Relaxed structures: P4/nmm CuMnAs(001) on P31c Si3N4(10-10)

6 cells of CuMnAs(001) on 2 of Si3N4(10-10), with [100] along [1-210]; the film is strained by +2.5% and −0.9% in the plane and −0.9% along its normal. The learned potential PET-MAD placed the film on the substrate, for up to three pairs of terminations. DFT then relaxed up to 6 Å on each side of the interface, with the rest of the substrate held and the rest of the film rigid, and the same atoms of each slab alone.

The interface (24 As, 24 Cu, 24 Mn, 96 N and 72 Si atoms), relaxed in r2SCAN+rVV10:
240
Lattice="0 7.7442 0 -11.2272 0 0 0 0 46.08" pbc="T T F"
N -10.384 6.242 6.741
N -4.771 6.242 6.741
N -9.709 1.291 6.924
N -4.096 1.291 6.924
N -8.443 3.973 7.322
N -2.829 3.973 7.322
Si -10.549 0.008 7.432
Si -4.936 0.008 7.432
Si -9.388 5.329 7.624
Si -3.775 5.329 7.624
Si -9.474 2.566 7.933
Si -3.86 2.566 7.933
Si -7.068 3.574 8.591
Si -1.454 3.574 8.591
N -11.09 2.799 8.828
N -5.476 2.799 8.828
N -5.782 0 8.974
N -0.168 0 8.974
N -8.212 2.407 9.131
N -2.599 2.407 9.131
N -9.683 5.553 9.297
N -4.07 5.553 9.297
N -6.954 5.07 9.496
N -1.34 5.07 9.496
Si -5.631 6.179 9.751
Si -0.017 6.179 9.751
Si -5.647 1.431 10.019
Si -0.034 1.431 10.019
Si -8.431 5.232 10.414
Si -2.817 5.232 10.414
Si -8.442 2.238 10.781
Si -2.828 2.238 10.781
N -9.784 1.181 10.993
N -4.171 1.181 10.993
N -6.88 1.651 11.28
N -1.266 1.651 11.28
N -8.733 3.848 11.384
N -3.12 3.848 11.384
N -11.046 6.541 11.439
N -5.433 6.541 11.439
N -8.233 6.516 11.534
N -2.62 6.516 11.534
Si -9.64 7.454 11.895
Si -4.027 7.454 11.895
Si -6.78 6.429 12.481
Si -1.166 6.429 12.481
Si -6.78 1.629 13.024
Si -1.166 1.629 13.024
Si -8.422 4.094 13.052
Si -2.808 4.094 13.052
N -6.89 4.9 13.297
N -1.277 4.9 13.297
N -9.584 0 13.602
N -6.777 0 13.602
N -3.97 0 13.602
N -1.163 0 13.602
N -11.009 2.452 13.623
N -8.203 2.452 13.581
N -5.396 2.452 13.623
N -2.589 2.452 13.581
N -9.697 4.9 13.907
N -4.083 4.9 13.907
Si -9.587 1.629 14.18
Si -3.973 1.629 14.18
Si -5.615 4.094 14.152
Si -0.001 4.094 14.152
Si -9.587 6.429 14.723
Si -3.973 6.429 14.723
Si -6.78 7.431 15.302
Si -1.166 7.431 15.302
N -11.009 6.5 15.715
N -8.203 6.536 15.736
N -5.396 6.5 15.715
N -2.589 6.536 15.736
N -5.929 3.872 15.838
N -0.316 3.872 15.838
N -9.697 1.687 15.913
N -4.083 1.687 15.913
N -6.89 1.158 16.218
N -1.277 1.158 16.218
Si -5.615 2.301 16.489
Si -0.001 2.301 16.489
Si -5.615 5.221 16.872
Si -0.001 5.221 16.872
Si -8.422 1.349 17.038
Si -2.808 1.349 17.038
Si -8.422 6.173 17.422
Si -2.808 6.173 17.422
N -9.697 5.03 17.693
N -4.083 5.03 17.693
N -6.89 5.559 17.998
N -1.277 5.559 17.998
N -8.736 0 18.073
N -3.123 0 18.073
N -8.203 2.628 18.196
N -2.589 2.628 18.196
N -11.009 2.664 18.175
N -5.396 2.664 18.175
Si -9.587 3.558 18.609
Si -3.973 3.558 18.609
Si -6.78 2.557 19.187
Si -1.166 2.557 19.187
Si -6.78 5.501 19.73
Si -1.166 5.501 19.73
Si -8.422 0.222 19.759
Si -2.808 0.222 19.759
N -6.89 1.028 20.003
N -1.277 1.028 20.003
N -9.584 3.872 20.309
N -6.777 3.872 20.309
N -3.97 3.872 20.309
N -1.163 3.872 20.309
N -11.009 6.324 20.33
N -8.203 6.324 20.288
N -5.396 6.324 20.33
N -2.589 6.324 20.288
N -9.697 1.028 20.614
N -4.083 1.028 20.614
Si -5.615 0.222 20.858
Si -0.001 0.222 20.858
Si -9.587 5.501 20.887
Si -3.973 5.501 20.887
Si -9.589 2.565 21.418
Si -3.982 2.555 21.438
Si -6.747 3.543 21.999
Si -1.177 3.589 22.024
N -11.019 2.632 22.395
N -5.387 2.614 22.446
N -8.213 2.704 22.448
N -2.616 2.713 22.465
N -5.909 0.033 22.572
N -9.731 5.473 22.567
N -0.269 7.725 22.557
N -4.064 5.587 22.663
N -6.836 5.006 22.887
N -1.266 5.049 22.977
Si -11.177 6.154 23.227
Si -5.609 6.209 23.239
Si -11.212 1.358 23.538
Si -8.409 5.165 23.607
Si -5.632 1.374 23.666
Si -2.783 5.317 23.825
Si -8.441 2.381 24.137
Si -2.855 2.371 24.145
N -9.721 1.24 24.442
N -4.1 1.228 24.513
N -8.148 6.561 24.479
N -1.273 1.762 24.619
N -6.93 1.808 24.77
N -8.805 3.942 24.767
N -3.05 3.934 24.892
N -10.854 6.506 24.909
N -2.535 6.636 24.943
N -5.453 6.634 24.957
Si -9.363 7.479 25.206
Si -3.997 7.486 25.527
Si -6.998 6.493 25.753
Si -1.042 6.551 25.92
Si -1.088 1.59 26.271
N -8.039 0.012 26.549
Si -7.174 1.581 26.541
Si -8.558 4.206 26.465
Si -2.669 4.098 26.586
N -7.091 5.086 26.706
N -0.605 0.161 26.872
N -1.385 5.229 26.945
N -8.49 2.615 27.121
N -1.845 2.692 27.204
Cu -4.265 7.52 27.866
Cu -0.419 4.049 28.203
Cu -5.652 1.762 28.28
Cu -4.317 3.946 28.303
Cu -9.661 5.449 28.299
Cu -6.203 5.556 28.373
Cu -9.695 1.768 28.513
Cu -2.594 5.718 28.516
Cu -8.095 7.392 28.498
Cu -2.922 1.831 28.601
Cu -0.561 7.622 28.747
Cu -7.906 3.524 28.837
As -6.084 7.523 29.905
As -10.049 3.708 30.029
As -9.881 7.497 30.042
As -2.546 7.623 30.034
As -6.001 3.627 30.101
As -2.469 3.763 30.202
Mn -0.631 1.876 30.514
Mn -8.006 5.585 30.532
Mn -4.327 5.662 30.51
Mn -7.937 1.582 30.566
Mn -4.332 1.727 30.626
Mn -0.598 5.619 30.551
Mn -6.177 7.545 32.47
Mn -2.458 7.587 32.538
Mn -9.964 3.714 32.558
Mn -6.159 3.692 32.586
Mn -2.464 3.716 32.647
Mn -9.912 7.563 32.555
As -8.058 1.752 33.032
As -0.567 1.758 33.023
As -8.055 5.621 33.023
As -4.327 5.657 33.04
As -0.575 5.669 33.043
As -4.325 1.749 33.081
Cu -9.932 1.768 34.686
Cu -6.19 1.768 34.686
Cu -2.447 1.768 34.686
Cu -8.061 3.704 34.686
Cu -4.318 3.704 34.686
Cu -0.576 3.704 34.686
Cu -9.932 5.64 34.686
Cu -6.19 5.64 34.686
Cu -2.447 5.64 34.686
Cu -8.061 7.576 34.686
Cu -4.318 7.576 34.686
Cu -0.576 7.576 34.686
As -9.932 3.704 36.326
As -6.19 3.704 36.326
As -2.447 3.704 36.326
As -9.932 7.576 36.326
As -6.19 7.576 36.326
As -2.447 7.576 36.326
Mn -8.061 1.768 36.797
Mn -4.318 1.768 36.797
Mn -0.576 1.768 36.797
Mn -8.061 5.64 36.797
Mn -4.318 5.64 36.797
Mn -0.576 5.64 36.797
Mn -9.932 3.704 38.788
Mn -6.19 3.704 38.788
Mn -2.447 3.704 38.788
Mn -9.932 7.576 38.788
Mn -6.19 7.576 38.788
Mn -2.447 7.576 38.788
As -8.061 1.768 39.258
As -4.318 1.768 39.258
As -0.576 1.768 39.258
As -8.061 5.64 39.258
As -4.318 5.64 39.258
As -0.576 5.64 39.258

The strained slab of P4/nmm CuMnAs(001) alone (24 As, 24 Cu and 24 Mn atoms), relaxed in r2SCAN+rVV10:
72
Lattice="0 7.7442 0 -11.2272 0 0 0 0 24" pbc="T T F"
Cu -9.923 1.787 6.734
Cu -6.18 1.787 6.734
Cu -2.438 1.787 6.734
Cu -8.051 3.723 6.717
Cu -4.309 3.723 6.717
Cu -0.566 3.723 6.717
Cu -9.923 5.659 6.734
Cu -6.18 5.659 6.734
Cu -2.438 5.659 6.734
Cu -8.051 7.595 6.717
Cu -4.309 7.595 6.717
Cu -0.566 7.595 6.717
As -9.922 3.723 8.222
As -6.18 3.723 8.222
As -2.438 3.723 8.222
As -9.922 7.595 8.222
As -6.18 7.595 8.222
As -2.438 7.595 8.222
Mn -8.052 1.787 8.646
Mn -4.309 1.787 8.646
Mn -0.567 1.787 8.646
Mn -8.052 5.659 8.646
Mn -4.309 5.659 8.646
Mn -0.567 5.659 8.646
Mn -9.922 3.722 10.713
Mn -6.18 3.722 10.713
Mn -2.438 3.722 10.713
Mn -9.922 7.594 10.713
Mn -6.18 7.594 10.713
Mn -2.438 7.594 10.713
As -8.051 1.786 11.155
As -4.309 1.786 11.155
As -0.566 1.786 11.155
As -8.051 5.658 11.155
As -4.309 5.658 11.155
As -0.566 5.658 11.155
Cu -9.922 1.786 12.82
Cu -6.18 1.786 12.82
Cu -2.437 1.786 12.82
Cu -8.051 3.722 12.82
Cu -4.309 3.722 12.82
Cu -0.566 3.722 12.82
Cu -9.922 5.658 12.82
Cu -6.18 5.658 12.82
Cu -2.437 5.658 12.82
Cu -8.051 7.594 12.82
Cu -4.309 7.594 12.82
Cu -0.566 7.594 12.82
As -9.922 3.722 14.461
As -6.18 3.722 14.461
As -2.437 3.722 14.461
As -9.922 7.594 14.461
As -6.18 7.594 14.461
As -2.437 7.594 14.461
Mn -8.051 1.786 14.931
Mn -4.309 1.786 14.931
Mn -0.566 1.786 14.931
Mn -8.051 5.658 14.931
Mn -4.309 5.658 14.931
Mn -0.566 5.658 14.931
Mn -9.922 3.722 16.923
Mn -6.18 3.722 16.923
Mn -2.437 3.722 16.923
Mn -9.922 7.594 16.923
Mn -6.18 7.594 16.923
Mn -2.437 7.594 16.923
As -8.051 1.786 17.393
As -4.309 1.786 17.393
As -0.566 1.786 17.393
As -8.051 5.658 17.393
As -4.309 5.658 17.393
As -0.566 5.658 17.393

The interface (24 As, 24 Cu, 24 Mn, 96 N and 72 Si atoms), relaxed in r2SCAN+rVV10:
240
Lattice="0 7.7442 0 -11.2272 0 0 0 0 44.8" pbc="T T F"
Si -5.657 0.753 6.651
Si -0.044 0.753 6.651
N -9.63 1.053 6.793
N -4.016 1.053 6.793
N -9.039 3.832 6.928
N -3.425 3.832 6.928
N -6.952 1.631 7.123
N -1.338 1.631 7.123
N -11.148 6.882 7.142
N -5.534 6.882 7.142
Si -8.588 2.337 7.275
Si -2.974 2.337 7.275
N -8.276 6.314 7.499
N -2.663 6.314 7.499
Si -9.547 7.311 7.753
Si -3.933 7.311 7.753
Si -8.569 4.718 8.242
Si -2.955 4.718 8.242
Si -6.773 6.425 8.262
Si -1.159 6.425 8.262
Si -6.821 1.581 8.941
Si -1.208 1.581 8.941
N -6.881 4.861 8.938
N -1.267 4.861 8.938
N -8.334 2.305 9.092
N -2.721 2.305 9.092
N -11.06 2.429 9.43
N -5.447 2.429 9.43
N -9.642 7.73 9.423
N -6.766 7.704 9.436
N -4.028 7.73 9.423
N -1.152 7.704 9.436
N -9.76 4.974 9.556
N -4.146 4.974 9.556
Si -5.645 4.106 9.867
Si -0.031 4.106 9.867
Si -9.627 1.611 9.954
Si -4.014 1.611 9.954
Si -9.611 6.413 10.506
Si -3.997 6.413 10.506
Si -6.785 7.4 11.109
Si -1.172 7.4 11.109
N -11.004 6.506 11.528
N -8.209 6.502 11.505
N -5.39 6.506 11.528
N -2.595 6.502 11.505
N -5.929 3.872 11.6
N -0.316 3.872 11.6
N -9.697 1.687 11.675
N -4.083 1.687 11.675
N -6.89 1.158 11.98
N -1.277 1.158 11.98
Si -5.615 2.301 12.251
Si -0.001 2.301 12.251
Si -5.615 5.221 12.635
Si -0.001 5.221 12.635
Si -8.422 1.349 12.8
Si -2.808 1.349 12.8
Si -8.422 6.173 13.184
Si -2.808 6.173 13.184
N -9.697 5.03 13.455
N -4.083 5.03 13.455
N -8.736 0 13.835
N -3.123 0 13.835
N -6.89 5.559 13.76
N -1.277 5.559 13.76
N -11.009 2.664 13.937
N -5.396 2.664 13.937
N -8.203 2.628 13.958
N -2.589 2.628 13.958
Si -9.587 3.558 14.371
Si -3.973 3.558 14.371
Si -6.78 2.557 14.949
Si -1.166 2.557 14.949
Si -8.422 0.222 15.521
Si -2.808 0.222 15.521
Si -6.78 5.501 15.493
Si -1.166 5.501 15.493
N -6.89 1.028 15.766
N -1.277 1.028 15.766
N -8.203 6.324 16.05
N -2.589 6.324 16.05
N -9.584 3.872 16.071
N -6.777 3.872 16.071
N -3.97 3.872 16.071
N -1.163 3.872 16.071
N -11.009 6.324 16.092
N -5.396 6.324 16.092
N -9.697 1.028 16.376
N -4.083 1.028 16.376
Si -5.615 0.222 16.62
Si -0.001 0.222 16.62
Si -9.587 5.501 16.649
Si -3.973 5.501 16.649
Si -9.587 2.557 17.192
Si -3.973 2.557 17.192
Si -6.78 3.558 17.77
Si -1.166 3.558 17.77
N -11.009 2.628 18.184
N -5.396 2.628 18.184
N -8.203 2.664 18.205
N -2.589 2.664 18.205
N -5.929 0 18.306
N -0.316 0 18.306
N -9.697 5.559 18.382
N -4.083 5.559 18.382
N -6.89 5.03 18.687
N -1.277 5.03 18.687
Si -5.615 6.173 18.957
Si -0.001 6.173 18.957
Si -5.615 1.349 19.341
Si -0.001 1.349 19.341
Si -8.422 5.221 19.507
Si -2.808 5.221 19.507
Si -8.422 2.301 19.891
Si -2.808 2.301 19.891
N -9.697 1.158 20.161
N -4.083 1.158 20.161
N -6.893 1.683 20.451
N -1.278 1.685 20.455
N -8.733 3.889 20.561
N -3.094 3.886 20.561
N -11.001 6.512 20.645
N -5.392 6.534 20.643
N -8.187 6.51 20.653
N -2.568 6.489 20.671
Si -9.581 7.412 21.07
Si -3.959 7.417 21.054
Si -1.145 6.442 21.68
Si -6.778 6.477 21.667
Si -6.783 1.683 22.177
Si -1.155 1.684 22.187
Si -8.432 4.152 22.262
Si -2.777 4.151 22.254
N -6.905 4.977 22.528
N -1.267 4.97 22.618
N -3.963 0.023 22.725
N -8.2 2.491 22.72
N -2.582 2.493 22.727
N -5.409 2.554 22.728
N -1.139 0.044 22.756
N -6.762 0.061 22.788
N -11.022 2.561 22.754
N -9.565 7.736 22.751
N -4.052 4.954 23.13
Si -9.619 1.659 23.193
Si -4 1.674 23.194
N -9.647 4.937 23.25
Si -5.61 4.182 23.371
Si -11.217 4.145 23.545
Si -4.002 6.498 23.925
Si -9.589 6.509 24.029
Si -1.102 7.409 24.444
Si -6.694 7.481 24.499
N -9.703 1.667 24.888
N -4.11 1.675 24.918
N -5.355 6.614 24.928
N -5.958 3.927 25.036
N -10.987 6.588 24.97
N -2.677 6.842 25.015
N -8.258 6.965 25.141
N -0.319 3.743 25.198
N -1.294 1.119 25.395
N -6.845 1.243 25.435
Si -5.546 2.402 25.536
Si -11.159 2.163 25.713
Si -2.95 0.754 25.772
Si -8.542 0.922 25.882
Cu -5.201 5.197 26.303
Cu -2.846 5.806 26.847
Cu -7.807 5.858 26.803
Cu -0.94 4.335 26.866
Cu -11.047 6.949 26.884
Cu -6.35 1.436 27.519
Cu -4.41 3.224 27.538
Cu -9.91 4.983 27.476
Cu -4.436 7.507 27.463
Cu -8.156 3.307 27.56
Cu -9.916 1.456 27.656
Cu -2.705 1.465 27.941
As -2.348 3.621 28.739
As -6.388 7.109 28.8
As -6.288 3.433 29.024
As -2.325 7.13 28.963
As -9.934 7.171 28.979
As -10.081 3.315 29.134
Mn -4.363 5.374 29.145
Mn -0.587 1.367 29.434
Mn -8.121 5.282 29.354
Mn -0.542 5.343 29.364
Mn -8.085 1.37 29.515
Mn -4.692 1.375 29.555
Mn -2.463 3.43 31.323
Mn -6.213 7.221 31.349
Mn -6.22 3.357 31.504
Mn -9.993 7.243 31.458
Mn -2.487 7.248 31.451
Mn -9.941 3.392 31.567
As -4.343 5.319 31.815
As -0.62 1.459 31.917
As -8.072 5.317 31.898
As -0.609 5.32 31.908
As -8.086 1.419 31.965
As -4.329 1.452 31.95
Cu -9.956 1.443 33.565
Cu -6.213 1.443 33.565
Cu -2.471 1.443 33.565
Cu -8.084 3.379 33.565
Cu -4.342 3.379 33.565
Cu -0.6 3.379 33.565
Cu -9.956 5.315 33.565
Cu -6.213 5.315 33.565
Cu -2.471 5.315 33.565
Cu -8.084 7.251 33.565
Cu -4.342 7.251 33.565
Cu -0.6 7.251 33.565
As -9.956 3.379 35.205
As -6.213 3.379 35.205
As -2.471 3.379 35.205
As -9.956 7.251 35.205
As -6.213 7.251 35.205
As -2.471 7.251 35.205
Mn -8.084 1.443 35.676
Mn -4.342 1.443 35.676
Mn -0.6 1.443 35.676
Mn -8.084 5.315 35.676
Mn -4.342 5.315 35.676
Mn -0.6 5.315 35.676
Mn -9.956 3.379 37.667
Mn -6.213 3.379 37.667
Mn -2.471 3.379 37.667
Mn -9.956 7.251 37.667
Mn -6.213 7.251 37.667
Mn -2.471 7.251 37.667
As -8.084 1.443 38.138
As -4.342 1.443 38.138
As -0.6 1.443 38.138
As -8.084 5.315 38.138
As -4.342 5.315 38.138
As -0.6 5.315 38.138

The strained slab of P4/nmm CuMnAs(001) alone (24 As, 24 Cu and 24 Mn atoms), relaxed in r2SCAN+rVV10:
72
Lattice="0 7.7442 0 -11.2272 0 0 0 0 24" pbc="T T F"
As -8.819 2.899 6.571
As -5.077 2.899 6.571
As -1.334 2.899 6.571
As -8.819 6.771 6.571
As -5.077 6.771 6.571
As -1.334 6.771 6.571
Mn -10.69 0.962 6.958
Mn -6.948 0.962 6.958
Mn -3.205 0.962 6.958
Mn -10.69 4.835 6.958
Mn -6.948 4.835 6.958
Mn -3.205 4.835 6.958
Mn -8.823 2.902 9.045
Mn -5.08 2.902 9.045
Mn -1.338 2.902 9.045
Mn -8.823 6.774 9.045
Mn -5.08 6.774 9.045
Mn -1.338 6.774 9.045
As -10.694 0.966 9.561
As -6.952 0.966 9.561
As -3.209 0.966 9.561
As -10.694 4.838 9.561
As -6.952 4.838 9.561
As -3.209 4.838 9.561
Cu -8.823 0.967 11.198
Cu -5.081 0.967 11.198
Cu -1.339 0.967 11.198
Cu -10.695 2.903 11.163
Cu -6.952 2.903 11.163
Cu -3.21 2.903 11.163
Cu -8.823 4.839 11.198
Cu -5.081 4.839 11.198
Cu -1.339 4.839 11.198
Cu -10.695 6.775 11.163
Cu -6.952 6.775 11.163
Cu -3.21 6.775 11.163
As -8.825 2.904 12.82
As -5.082 2.904 12.82
As -1.34 2.904 12.82
As -8.825 6.776 12.82
As -5.082 6.776 12.82
As -1.34 6.776 12.82
Mn -10.696 0.968 13.291
Mn -6.953 0.968 13.291
Mn -3.211 0.968 13.291
Mn -10.696 4.84 13.291
Mn -6.953 4.84 13.291
Mn -3.211 4.84 13.291
Mn -8.825 2.904 15.282
Mn -5.082 2.904 15.282
Mn -1.34 2.904 15.282
Mn -8.825 6.776 15.282
Mn -5.082 6.776 15.282
Mn -1.34 6.776 15.282
As -10.696 0.968 15.753
As -6.953 0.968 15.753
As -3.211 0.968 15.753
As -10.696 4.84 15.753
As -6.953 4.84 15.753
As -3.211 4.84 15.753
Cu -8.825 0.968 17.393
Cu -5.082 0.968 17.393
Cu -1.34 0.968 17.393
Cu -10.696 2.904 17.393
Cu -6.953 2.904 17.393
Cu -3.211 2.904 17.393
Cu -8.825 4.84 17.393
Cu -5.082 4.84 17.393
Cu -1.34 4.84 17.393
Cu -10.696 6.776 17.393
Cu -6.953 6.776 17.393
Cu -3.211 6.776 17.393
